Relaxed point defects in ZrCaCu2O4 (Pbcm)

Each is one defect in a periodic cell, named by the atoms that it adds and removes. Nearby atoms may have rearranged, and its site needn't be the most stable one. Unless it was free, the lattice is the bulk crystal's, which may come from another functional.

Cu in place of one Zr atom (Ca16Cu33O64Zr15, charge -2, atomic moments summing to 1 μB), loosely relaxed in r2SCAN:
128
Lattice="-6.8973 0 11.449 -6.8973 0 -11.449 -6.8973 -11.6773 0" pbc="T T T"
Cu -14.383 -11.295 -8.65
Cu -11.469 -5.275 -8.583
Cu -9.211 -2.337 -8.612
Cu -13.089 -8.101 -8.504
O -14.52 -11.269 -6.798
O -11.412 -11.071 -6.828
O -9.298 -8.151 -6.771
O -7.627 -5.443 -6.752
O -11.398 -5.257 -6.769
O -6.169 -2.514 -6.757
O -9.295 -2.335 -6.801
O -13.052 -8.333 -6.699
Zr -7.779 -1.449 -5.761
Zr -12.917 -10.219 -5.75
Ca -9.506 -10.215 -5.745
Ca -11.196 -7.3 -5.681
Zr -7.779 -7.307 -5.692
Zr -12.923 -4.378 -5.723
Ca -9.499 -4.377 -5.729
O -11.392 -9.381 -4.666
O -14.538 -9.176 -4.693
O -9.3 -6.42 -4.66
O -13.08 -6.232 -4.682
O -11.395 -3.497 -4.681
O -7.629 -3.313 -4.698
O -9.298 -0.606 -4.682
O -6.176 -0.401 -4.703
Cu -11.455 -9.356 -2.859
Cu -14.487 -9.183 -2.862
Cu -13.163 -6.25 -2.858
Cu -6.27 -6.24 -2.865
Cu -11.468 -3.482 -2.866
Cu -4.56 -3.494 -2.866
Cu -7.565 -3.293 -2.864
Cu -9.235 -0.582 -2.868
Cu -2.345 -0.577 -2.866
Cu -6.232 -0.409 -2.867
Cu -7.49 -9.136 -2.809
Cu -9.218 -6.419 -2.849
O -13.089 -0.811 -1.192
O -11.374 -9.363 -1.057
O -16.197 -6.449 -1.056
O -9.302 -6.413 -1.051
O -6.181 -6.186 -1.051
O -11.383 -3.545 -1.063
O -4.507 -3.505 -1.065
O -9.292 -0.588 -1.067
O -2.407 -0.589 -1.064
O -18.342 -9.328 -1.011
O -14.521 -9.177 -1.036
O -7.524 -9.154 -0.985
O -13.069 -6.275 -1.036
O -14.536 -3.405 -1.034
O -7.624 -3.291 -1.039
O -6.164 -0.395 -1.04
Cu -19.784 -10.216 -0.003
Ca -16.498 -10.216 -0.003
Zr -12.905 -10.217 0
Ca -9.391 -10.218 -0.002
Zr -14.683 -7.314 -0.002
Ca -11.168 -7.298 -0.004
Zr -7.713 -7.346 0.016
Ca -4.34 -7.33 0.014
Zr -12.926 -4.381 -0.03
Ca -9.499 -4.382 0.004
Zr -6.029 -4.375 0.029
Ca -2.602 -4.376 -0.005
Ca -4.271 -1.457 -0.001
Zr -14.608 -1.411 -0.023
Ca -11.238 -1.425 -0.022
Zr -7.785 -1.442 0.001
O -14.523 -11.257 1.035
O -7.519 -11.279 0.975
O -18.342 -11.106 1.005
O -13.06 -8.36 1.037
O -14.521 -5.466 1.039
O -7.639 -5.356 1.033
O -13.077 -2.568 1.049
O -6.172 -2.481 1.036
O -2.405 -2.343 1.04
O -11.375 -11.071 1.055
O -16.191 -8.168 1.064
O -9.305 -8.168 1.061
O -11.404 -5.254 1.065
O -4.487 -5.214 1.063
O -9.302 -2.305 1.054
O -6.191 -7.961 1.175
Cu -18.415 -11.087 2.79
Cu -14.49 -11.253 2.861
Cu -11.455 -11.078 2.857
Cu -13.124 -8.34 2.865
Cu -16.134 -8.176 2.864
Cu -9.242 -8.177 2.864
Cu -14.459 -5.465 2.863
Cu -7.537 -5.422 2.858
Cu -11.457 -5.263 2.866
Cu -13.164 -2.515 2.864
Cu -6.265 -2.507 2.858
Cu -9.238 -2.339 2.857
O -14.539 -11.258 4.69
O -11.39 -11.053 4.663
O -13.07 -8.349 4.699
O -9.307 -8.166 4.678
O -7.628 -5.435 4.694
O -11.398 -5.251 4.677
O -6.183 -2.526 4.681
O -9.305 -2.328 4.663
Zr -12.916 -10.212 5.742
Ca -9.506 -10.219 5.741
Zr -7.781 -7.298 5.724
Zr -12.924 -4.378 5.724
Ca -9.499 -4.378 5.723
Ca -11.198 -1.451 5.7
Zr -7.782 -1.458 5.722
Ca -4.297 -1.457 5.672
Ca -11.198 -7.304 5.751
O -6.152 -0.422 6.687
O -11.412 -9.363 6.823
O -14.522 -9.166 6.789
O -9.303 -6.426 6.784
O -13.069 -6.24 6.756
O -11.399 -3.506 6.772
O -7.63 -3.322 6.755
O -9.306 -0.589 6.769
Cu -6.191 -0.668 8.488
Cu -9.236 -6.416 8.59
Cu -7.539 -3.341 8.59
Cu -11.523 -9.348 8.652

Zr in place of one O atom (Ca16Cu32O63Zr17, charge +2), loosely relaxed in r2SCAN:
128
Lattice="-6.8973 0 11.449 -6.8973 0 -11.449 -6.8973 -11.6773 0" pbc="T T T"
Zr -11.202 -9.591 -8.651
Cu -14.476 -11.191 -8.603
Cu -11.496 -5.325 -8.595
Cu -9.319 -2.338 -8.595
O -12.497 -8.665 -7.188
O -11.23 -11.05 -7.031
O -14.443 -11.259 -6.783
O -7.574 -5.468 -6.776
O -11.34 -5.272 -6.797
O -6.093 -2.502 -6.767
O -9.258 -2.303 -6.794
O -9.236 -8.195 -6.692
Zr -12.847 -10.21 -5.77
Zr -7.731 -1.453 -5.754
Ca -16.339 -10.187 -5.71
Ca -11.13 -7.293 -5.66
Ca -9.467 -4.371 -5.738
Ca -11.15 -1.45 -5.687
Zr -7.716 -7.285 -5.641
O -14.332 -9.043 -4.892
O -13.077 -6.295 -4.843
O -11.338 -9.406 -4.668
O -11.377 -3.532 -4.681
O -7.581 -3.3 -4.708
O -9.219 -0.574 -4.679
O -6.083 -0.375 -4.729
O -9.243 -6.402 -4.614
Cu -14.394 -9.009 -3.013
Cu -13.176 -6.28 -3.017
Cu -11.495 -9.355 -2.863
Cu -11.479 -3.491 -2.879
Cu -4.561 -3.493 -2.852
Cu -7.569 -3.25 -2.871
Cu -9.23 -0.577 -2.878
Cu -2.334 -0.6 -2.855
Cu -6.223 -0.35 -2.888
Cu -9.217 -6.379 -2.8
Cu -6.273 -6.298 -2.787
Cu -7.427 -9.01 -2.71
O -13.083 -6.179 -1.174
O -11.505 -9.31 -1.056
O -14.577 -9.127 -1.148
O -16.296 -6.557 -1.086
O -11.494 -3.476 -1.07
O -4.564 -3.506 -1.052
O -9.362 -0.569 -1.081
O -2.468 -0.556 -1.058
O -18.419 -9.372 -0.972
O -9.395 -6.342 -0.997
O -14.584 -3.33 -1.038
O -7.673 -3.238 -1.047
O -13.103 -0.396 -0.996
O -6.247 -0.339 -1.049
O -6.274 -6.265 -0.945
O -7.556 -9.024 -0.838
Zr -14.557 -7.211 -0.301
Ca -16.425 -10.187 -0.166
Ca -11.241 -1.418 -0.079
Zr -12.981 -10.207 0.033
Ca -9.576 -10.17 -0.003
Zr -6.159 -10.249 0.041
Ca -11.247 -7.255 -0.01
Ca -4.406 -7.272 -0.006
Zr -6.115 -4.352 0.041
Ca -2.68 -4.402 -0.029
Zr -12.967 -4.304 0.041
Ca -9.568 -4.288 -0.021
Zr -0.98 -1.47 -0.033
Zr -7.821 -1.415 -0.003
Ca -4.363 -1.441 -0.028
Zr -7.941 -7.145 0.202
O -7.736 -11.311 1.029
O -14.62 -11.201 1.028
O -13.263 -8.289 1.013
O -9.503 -8.167 1.037
O -14.568 -5.523 0.974
O -7.739 -5.212 1.039
O -4.552 -5.228 1.05
O -13.108 -2.479 1.045
O -6.227 -2.44 1.031
O -2.462 -2.346 1.044
O -11.466 -11.059 1.062
O -11.471 -5.206 1.057
O -9.385 -2.231 1.059
O -18.308 -11.045 1.306
O -16.852 -8.557 1.463
Cu -6.516 -8.311 2.338
Cu -8.916 -8.038 2.823
Cu -7.357 -6.12 2.809
Cu -14.483 -5.593 2.828
Cu -14.494 -11.199 2.866
Cu -11.498 -11.112 2.873
Cu -13.234 -8.279 2.86
Cu -15.84 -8.011 2.936
Cu -11.51 -5.215 2.864
Cu -12.989 -2.491 2.866
Cu -6.177 -2.365 2.853
Cu -9.398 -2.21 2.857
Cu -11.344 -0.64 2.881
O -9.375 -8.214 4.637
O -7.617 -5.273 4.596
O -9.279 -2.277 4.648
O -14.485 -11.226 4.703
O -11.353 -11.064 4.683
O -13.052 -8.348 4.694
O -11.379 -5.24 4.665
O -6.112 -2.464 4.671
Zr -7.784 -7.211 5.403
Zr -5.996 -4.375 5.643
Zr -12.858 -10.202 5.75
Ca -11.157 -7.295 5.742
Zr -12.876 -4.383 5.747
Ca -9.46 -4.348 5.702
Zr -7.713 -1.449 5.697
Ca -11.127 -1.464 5.807
Ca -16.271 -10.209 5.895
O -9.188 -6.439 6.68
O -7.573 -3.293 6.745
O -11.351 -9.35 6.842
O -13.028 -6.217 6.821
O -11.352 -3.52 6.793
O -9.237 -0.615 6.798
O -6.148 -0.385 6.776
O -14.418 -9.121 6.888
Cu -9.19 -6.562 8.511
Cu -7.568 -3.261 8.577
Cu -6.241 -0.4 8.607
Cu -11.513 -9.333 8.653

Zr in place of one O atom (Ca16Cu32O63Zr17, charge +4), loosely relaxed in r2SCAN:
128
Lattice="-6.8973 0 11.449 -6.8973 0 -11.449 -6.8973 -11.6773 0" pbc="T T T"
Zr -12.976 -10.235 -11.369
Cu -14.465 -11.351 -8.594
Cu -11.499 -5.307 -8.595
Cu -9.24 -2.328 -8.588
Zr -10.964 -9.336 -8.447
O -12.524 -8.617 -7.228
O -11.203 -10.967 -7.025
O -9.499 -8.392 -7
O -14.49 -11.279 -6.781
O -7.64 -5.449 -6.811
O -11.387 -5.303 -6.794
O -6.147 -2.542 -6.768
O -9.267 -2.32 -6.784
Zr -12.873 -10.239 -5.816
Ca -11.211 -7.308 -5.656
Ca -9.504 -4.398 -5.742
Ca -11.17 -1.463 -5.709
Zr -7.763 -1.474 -5.709
Ca -9.427 -10.254 -5.492
O -14.357 -9.108 -4.817
O -6.078 -0.381 -4.771
O -11.413 -9.407 -4.673
O -9.282 -6.525 -4.749
O -13.071 -6.262 -4.727
O -11.404 -3.549 -4.684
O -7.621 -3.336 -4.702
O -9.258 -0.57 -4.678
Cu -11.492 -9.341 -2.862
Cu -14.396 -9.079 -2.941
Cu -9.243 -6.489 -2.931
Cu -13.148 -6.279 -2.904
Cu -6.289 -6.328 -2.894
Cu -11.475 -3.49 -2.878
Cu -4.557 -3.491 -2.87
Cu -7.579 -3.287 -2.871
Cu -9.238 -0.57 -2.873
Cu -6.19 -0.367 -2.926
Cu -7.465 -9.034 -2.796
Cu -2.328 -0.635 -2.848
O -11.426 -9.301 -1.053
O -14.559 -9.11 -1.085
O -9.387 -6.38 -1.119
O -13.075 -6.229 -1.07
O -6.2 -6.235 -1.053
O -11.426 -3.459 -1.069
O -4.505 -3.49 -1.067
O -9.334 -0.549 -1.067
O -2.422 -0.544 -1.05
O -6.209 -0.364 -1.082
O -18.386 -9.353 -0.971
O -16.257 -6.527 -0.966
O -14.537 -3.319 -1.049
O -7.658 -3.274 -1.045
O -13.028 -0.347 -0.965
O -7.527 -9.099 -0.924
Ca -16.401 -10.173 -0.095
Zr -14.561 -7.23 -0.137
Zr -7.868 -7.18 -0.093
Zr -12.938 -10.229 -0.028
Ca -9.526 -10.177 0.028
Ca -11.211 -7.272 0.041
Ca -4.367 -7.258 0.022
Ca -2.638 -4.377 0.011
Zr -12.918 -4.301 0.007
Ca -9.529 -4.312 -0.015
Zr -6.045 -4.324 -0.029
Zr -0.928 -1.461 -0.047
Ca -11.187 -1.426 -0.033
Zr -7.801 -1.419 -0.001
Ca -4.32 -1.435 -0.001
O -7.675 -11.298 1.041
O -14.556 -11.223 1.033
O -13.157 -8.326 1.031
O -14.522 -5.436 1.005
O -7.677 -5.389 0.993
O -13.065 -2.482 1.045
O -6.201 -2.473 1.023
O -11.435 -11.046 1.062
O -9.316 -8.093 1.05
O -11.424 -5.2 1.052
O -4.551 -5.207 1.052
O -9.345 -2.26 1.051
O -2.396 -2.316 1.053
O -18.287 -10.793 1.421
O -16.712 -8.448 1.471
Cu -6.472 -8.18 2.328
Cu -9.092 -8.101 2.847
Cu -15.553 -7.663 2.798
Cu -7.555 -5.592 2.814
Cu -14.486 -5.478 2.824
Cu -14.479 -11.255 2.874
Cu -11.481 -11.081 2.873
Cu -13.176 -8.356 2.853
Cu -11.483 -5.22 2.856
Cu -13.051 -2.479 2.868
Cu -6.21 -2.439 2.85
Cu -9.38 -2.243 2.852
Cu -11.89 -0.362 2.876
O -9.298 -2.313 4.645
O -14.514 -11.26 4.718
O -11.395 -11.062 4.685
O -13.074 -8.41 4.667
O -9.229 -8.128 4.654
O -7.632 -5.492 4.654
O -11.421 -5.259 4.657
O -6.144 -2.503 4.672
Zr -14.681 -7.336 5.61
Ca -9.471 -10.204 5.697
Ca -11.229 -7.323 5.683
Ca -9.515 -4.355 5.668
Zr -6.003 -4.366 5.656
Ca -11.153 -1.483 5.73
Zr -7.757 -1.477 5.699
Zr -12.895 -10.249 5.8
Zr -7.874 -7.194 5.849
Zr -12.917 -4.407 5.759
O -13.146 -6.316 6.706
O -7.617 -3.359 6.722
O -11.366 -9.345 6.832
O -14.495 -9.102 6.8
O -9.374 -6.403 6.841
O -11.393 -3.534 6.772
O -9.281 -0.669 6.804
O -6.169 -0.424 6.799
Cu -7.57 -3.324 8.56
Cu -6.197 -0.4 8.637
Cu -11.508 -9.325 8.651
Cu -9.27 -6.509 8.658

Zr in place of one O atom (Ca16Cu32O63Zr17, charge +6), loosely relaxed in r2SCAN:
128
Lattice="-6.8973 0 11.449 -6.8973 0 -11.449 -6.8973 -11.6773 0" pbc="T T T"
Zr -12.928 -10.217 -11.433
O -10.805 -5.667 -9.927
Cu -14.495 -11.211 -8.6
Cu -13.168 -8.359 -8.591
Cu -9.179 -2.545 -8.585
Zr -9.526 -5.885 -8.336
O -9.367 -7.658 -7.357
O -7.886 -5.371 -6.956
O -11.082 -5.258 -6.996
O -14.521 -11.237 -6.783
O -11.289 -11.002 -6.781
O -13.076 -8.34 -6.765
O -6.148 -2.494 -6.838
O -9.267 -2.421 -6.79
Zr -12.913 -10.211 -5.756
Zr -7.777 -1.418 -5.787
Zr -14.687 -7.316 -5.689
Ca -11.246 -7.314 -5.701
Ca -9.532 -10.334 -5.389
Ca -9.467 -4.311 -5.389
O -13.023 -6.185 -4.753
O -14.501 -9.166 -4.681
O -9.32 -6.547 -4.695
O -11.46 -3.503 -4.735
O -7.542 -3.271 -4.719
O -9.319 -0.621 -4.739
O -6.16 -0.397 -4.721
O -11.427 -9.318 -4.647
Cu -14.467 -9.084 -2.855
Cu -7.607 -9.069 -2.893
Cu -9.244 -6.559 -2.865
Cu -13.132 -6.169 -2.913
Cu -6.32 -6.237 -2.942
Cu -11.455 -3.402 -2.936
Cu -7.503 -3.238 -2.907
Cu -9.246 -0.656 -2.937
Cu -6.231 -0.441 -2.879
Cu -11.502 -9.255 -2.846
Cu -4.602 -3.605 -2.823
Cu -2.32 -0.733 -2.805
O -18.332 -9.311 -1.073
O -7.619 -9.176 -1.056
O -9.319 -6.426 -1.052
O -6.212 -6.231 -1.093
O -14.498 -3.39 -1.054
O -11.237 -3.378 -1.135
O -7.685 -3.308 -1.09
O -9.285 -0.652 -1.125
O -11.426 -9.304 -1.039
O -14.556 -9.131 -1.008
O -13.065 -6.163 -1.043
O -4.462 -3.689 -0.987
O -2.426 -0.654 -1.009
O -13.047 -0.41 -1.019
O -6.178 -0.431 -1.033
O -16.213 -6.667 -0.949
Ca -16.42 -10.272 -0.31
Zr -6.206 -4.327 -0.209
Zr -12.742 -4.202 -0.225
Zr -14.461 -7.257 -0.129
Ca -4.453 -7.263 -0.111
Ca -16.34 -4.475 -0.057
Zr -12.893 -10.263 -0.029
Ca -9.513 -10.247 -0.023
Zr -7.808 -7.349 -0.03
Ca -9.483 -4.375 0.033
Zr -0.88 -1.458 -0.007
Zr -7.8 -1.407 0.029
Ca -11.152 -7.307 0.088
Ca -4.276 -1.537 0.056
Ca -11.15 -1.374 0.073
O -7.617 -11.298 1.03
O -14.607 -11.233 1.025
O -13.122 -8.376 1.041
O -6.191 -8.342 1.026
O -7.577 -5.432 1.025
O -11.435 -5.181 1.024
O -6.204 -2.577 0.978
O -13.004 -2.533 0.979
O -11.421 -11.116 1.053
O -18.188 -10.951 1.061
O -9.287 -8.191 1.062
O -2.332 -2.459 1.064
O -9.284 -2.319 1.072
O -14.986 -5.948 1.464
Cu -13.804 -5.014 2.73
Cu -5.248 -4.938 2.726
Cu -7.614 -5.44 2.848
Cu -11.41 -5.179 2.828
Cu -13.082 -2.606 2.796
Cu -6.242 -2.646 2.791
Cu -14.649 -11.199 2.862
Cu -11.489 -11.033 2.856
Cu -18.017 -10.875 2.866
Cu -13.173 -8.511 2.855
Cu -9.23 -8.197 2.867
Cu -9.237 -2.356 2.871
Cu -16.021 -9.274 3.151
O -11.377 -5.221 4.626
O -6.174 -2.514 4.598
O -14.624 -11.254 4.696
O -11.442 -11.033 4.656
O -13.141 -8.354 4.663
O -9.291 -8.141 4.67
O -7.642 -5.45 4.662
O -9.288 -2.363 4.668
Zr -6.008 -4.373 5.591
Ca -4.298 -1.454 5.613
Zr -12.944 -10.226 5.744
Zr -14.644 -7.256 5.687
Ca -11.192 -7.292 5.686
Zr -12.897 -4.299 5.665
Ca -11.188 -1.459 5.682
Zr -7.771 -1.494 5.71
Ca -9.523 -10.194 5.751
Ca -9.485 -4.392 5.793
O -13.171 -6.197 6.643
O -14.61 -9.081 6.707
O -7.524 -3.379 6.706
O -6.197 -0.408 6.742
O -11.46 -9.308 6.774
O -9.296 -6.459 6.848
O -11.44 -3.534 6.798
O -9.289 -0.742 6.843
Cu -11.515 -9.256 8.574
Cu -7.473 -3.38 8.552
Cu -6.226 -0.462 8.587
Cu -9.219 -6.617 8.658

Zr in place of one O atom (Ca16Cu32O63Zr17, charge -2), loosely relaxed in r2SCAN:
128
Lattice="-6.8973 0 11.449 -6.8973 0 -11.449 -6.8973 -11.6773 0" pbc="T T T"
Zr -13.011 -10.219 -11.185
Cu -13.104 -8.284 -9.024
Cu -13.878 -10.587 -8.602
Zr -10.845 -9.506 -8.64
Cu -11.497 -5.47 -8.594
Cu -9.36 -2.376 -8.603
O -11.195 -10.996 -6.969
O -9.632 -8.438 -6.986
O -14.558 -11.3 -6.854
O -12.847 -8.291 -6.789
O -11.375 -5.301 -6.77
O -6.123 -2.513 -6.775
O -9.316 -2.346 -6.801
O -7.614 -5.278 -6.725
Zr -12.955 -10.18 -5.955
Zr -12.925 -4.423 -5.773
Zr -7.765 -1.426 -5.812
Ca -9.492 -4.383 -5.69
Ca -11.198 -1.459 -5.705
Ca -4.283 -1.443 -5.666
Ca -9.465 -10.219 -5.507
Ca -11.222 -7.317 -5.537
O -14.463 -9.147 -4.808
O -9.209 -6.535 -4.767
O -6.156 -0.375 -4.784
O -11.451 -9.477 -4.685
O -13.116 -6.212 -4.686
O -11.405 -3.522 -4.675
O -7.595 -3.272 -4.696
O -9.282 -0.594 -4.721
Cu -11.51 -9.475 -2.888
Cu -14.45 -9.035 -2.938
Cu -9.143 -6.489 -2.933
Cu -13.275 -6.252 -2.85
Cu -6.329 -6.335 -2.862
Cu -11.494 -3.453 -2.874
Cu -4.576 -3.468 -2.87
Cu -7.565 -3.242 -2.872
Cu -9.24 -0.64 -2.925
Cu -6.232 -0.398 -2.942
Cu -2.353 -0.597 -2.843
Cu -7.469 -8.979 -2.749
O -11.398 -9.407 -1.093
O -14.538 -9.074 -1.059
O -9.333 -6.365 -1.11
O -11.444 -3.456 -1.073
O -4.571 -3.489 -1.076
O -14.544 -3.251 -1.074
O -9.326 -0.633 -1.121
O -6.243 -0.388 -1.096
O -18.445 -9.365 -0.961
O -16.19 -6.58 -0.993
O -13.203 -6.255 -0.997
O -6.249 -6.255 -1.006
O -7.659 -3.261 -1.048
O -2.434 -0.557 -1.045
O -13.053 -0.329 -0.919
O -7.507 -9.056 -0.816
Ca -16.406 -10.192 -0.305
Ca -11.261 -7.282 -0.143
Zr -12.962 -10.187 -0.041
Ca -4.361 -7.276 -0.023
Zr -12.99 -4.368 -0.036
Zr -6.088 -4.383 0.021
Ca -9.557 -4.318 -0.037
Ca -11.215 -1.421 -0.044
Zr -7.798 -1.429 0.016
Ca -4.348 -1.441 -0.039
Ca -9.549 -10.191 0.087
Zr -0.936 -1.425 0.053
Zr -7.933 -7.199 0.183
Zr -14.707 -7.286 0.283
O -14.585 -11.23 1.017
O -13.012 -8.379 0.99
O -9.524 -8.126 1.013
O -14.599 -5.255 0.971
O -7.721 -5.251 1.005
O -11.463 -5.228 1.034
O -4.516 -5.209 1.035
O -13.082 -2.488 1.043
O -6.206 -2.464 1.034
O -2.466 -2.354 1.035
O -7.751 -11.336 1.095
O -11.485 -11.101 1.065
O -9.368 -2.259 1.059
O -18.045 -10.961 1.268
O -16.508 -8.492 1.271
Cu -8.606 -8.113 2.783
Cu -7.273 -6.106 2.78
Cu -14.418 -5.742 2.839
Cu -14.514 -11.264 2.864
Cu -11.561 -11.182 2.877
Cu -13.356 -8.002 2.865
Cu -15.689 -7.707 2.865
Cu -11.548 -5.271 2.852
Cu -12.976 -2.483 2.859
Cu -6.179 -2.364 2.859
Cu -9.463 -2.167 2.861
Cu -11.663 -0.397 2.871
O -9.365 -8.206 4.594
O -7.6 -5.338 4.604
O -14.525 -11.243 4.711
O -11.447 -11.085 4.69
O -12.971 -8.406 4.729
O -11.403 -5.262 4.664
O -6.153 -2.478 4.68
O -9.328 -2.294 4.657
Zr -14.654 -7.294 5.418
Zr -7.732 -7.306 5.408
Ca -9.49 -10.201 5.693
Ca -9.467 -4.406 5.711
Zr -7.759 -1.458 5.686
Zr -12.92 -10.191 5.813
Ca -11.145 -7.314 5.78
Zr -12.916 -4.408 5.769
O -13.112 -6.289 6.727
O -7.619 -3.306 6.725
O -14.516 -9.08 6.806
O -9.187 -6.481 6.751
O -11.35 -3.511 6.782
O -9.275 -0.64 6.808
O -6.204 -0.405 6.828
O -11.364 -9.384 6.866
Cu -9.14 -6.571 8.593
Cu -7.56 -3.265 8.552
Cu -11.57 -9.366 8.67
Cu -6.199 -0.348 8.672
Ca -9.546 -4.379 11.323

Zr in place of one O atom (Ca16Cu32O63Zr17, charge -4), loosely relaxed in r2SCAN:
128
Lattice="-6.8973 0 11.449 -6.8973 0 -11.449 -6.8973 -11.6773 0" pbc="T T T"
Zr -13.01 -10.231 -11.199
Cu -13.169 -8.243 -9.044
Zr -10.925 -9.417 -8.656
Cu -13.871 -10.591 -8.615
Cu -11.503 -5.448 -8.604
Cu -9.497 -2.346 -8.603
O -11.155 -10.791 -6.998
O -14.557 -11.296 -6.858
O -9.552 -8.344 -6.894
O -12.825 -8.265 -6.797
O -11.364 -5.306 -6.778
O -6.287 -2.607 -6.756
O -9.363 -2.321 -6.797
O -7.645 -5.306 -6.724
Zr -12.945 -10.177 -5.97
Zr -12.91 -4.409 -5.782
Zr -7.756 -1.454 -5.835
Ca -9.495 -4.378 -5.69
Zr -6.049 -4.38 -5.707
Ca -11.188 -1.455 -5.628
Ca -9.461 -10.208 -5.483
Ca -11.206 -7.303 -5.506
O -6.098 -0.388 -4.851
O -14.446 -9.14 -4.818
O -11.455 -9.454 -4.67
O -9.203 -6.512 -4.718
O -13.113 -6.21 -4.691
O -11.398 -3.541 -4.65
O -7.654 -3.292 -4.667
O -9.254 -0.597 -4.664
Cu -6.181 -0.392 -2.998
Cu -11.516 -9.46 -2.877
Cu -14.437 -9.036 -2.944
Cu -9.15 -6.483 -2.886
Cu -13.278 -6.272 -2.855
Cu -6.328 -6.335 -2.865
Cu -11.495 -3.423 -2.85
Cu -4.561 -3.432 -2.931
Cu -7.579 -3.248 -2.862
Cu -9.284 -0.647 -2.862
Cu -2.39 -0.642 -2.875
Cu -7.46 -8.98 -2.735
O -11.386 -9.401 -1.085
O -14.538 -9.084 -1.068
O -9.341 -6.375 -1.07
O -4.577 -3.516 -1.13
O -14.608 -3.275 -1.116
O -9.377 -0.639 -1.051
O -2.42 -0.568 -1.076
O -6.242 -0.368 -1.146
O -18.453 -9.345 -0.981
O -16.198 -6.576 -1.01
O -13.215 -6.274 -1.005
O -6.259 -6.255 -1.009
O -11.458 -3.421 -1.044
O -7.634 -3.266 -1.048
O -13.012 -0.366 -0.863
O -7.513 -9.058 -0.809
Ca -16.415 -10.177 -0.306
Zr -12.959 -10.204 -0.057
Ca -11.273 -7.276 -0.124
Ca -4.368 -7.264 -0.056
Ca -4.352 -1.438 -0.125
Zr -6.09 -4.371 0.015
Zr -13.023 -4.346 -0.03
Ca -9.556 -4.315 -0.046
Ca -9.546 -10.213 0.079
Zr -0.939 -1.465 0.086
Zr -7.818 -1.448 0.052
Zr -7.927 -7.202 0.215
Ca -11.213 -1.463 0.192
Zr -14.712 -7.287 0.29
O -14.573 -11.22 1.018
O -13.011 -8.397 0.985
O -9.534 -8.153 1.016
O -14.629 -5.278 0.967
O -11.474 -5.22 1.026
O -7.715 -5.241 1
O -4.515 -5.205 1.024
O -13.25 -2.591 1.027
O -6.144 -2.46 1.023
O -2.531 -2.346 1.029
O -7.755 -11.341 1.096
O -11.485 -11.127 1.057
O -9.217 -2.355 1.091
O -16.502 -8.414 1.241
O -18.04 -10.791 1.267
Cu -8.646 -8.106 2.796
Cu -7.349 -6.092 2.785
Cu -14.409 -5.798 2.837
Cu -11.529 -5.15 2.848
Cu -12.463 -2.456 2.85
Cu -14.486 -11.202 2.864
Cu -11.546 -11.243 2.877
Cu -13.345 -8.041 2.872
Cu -15.67 -7.758 2.876
Cu -6.012 -2.363 2.852
Cu -10.057 -2.24 2.863
Cu -11.506 -0.344 2.901
O -9.376 -8.221 4.614
O -7.591 -5.332 4.612
O -9.17 -2.382 4.606
O -14.511 -11.235 4.711
O -11.438 -11.11 4.698
O -12.962 -8.419 4.745
O -11.412 -5.269 4.661
O -6.086 -2.47 4.68
Zr -14.66 -7.302 5.431
Zr -7.729 -7.303 5.394
Ca -11.169 -1.49 5.561
Zr -7.769 -1.484 5.648
Ca -9.476 -10.219 5.704
Ca -9.463 -4.402 5.695
Zr -12.914 -10.208 5.824
Ca -11.156 -7.309 5.79
O -9.184 -6.48 6.742
O -13.115 -6.292 6.733
O -11.348 -3.475 6.722
O -7.588 -3.324 6.709
O -14.5 -9.094 6.829
O -9.312 -0.666 6.762
O -11.343 -9.393 6.86
O -6.192 -0.393 6.874
Cu -7.59 -3.3 8.524
Cu -9.142 -6.571 8.584
Cu -11.562 -9.358 8.66
Cu -6.169 -0.384 8.726
Ca -9.555 -4.382 11.313
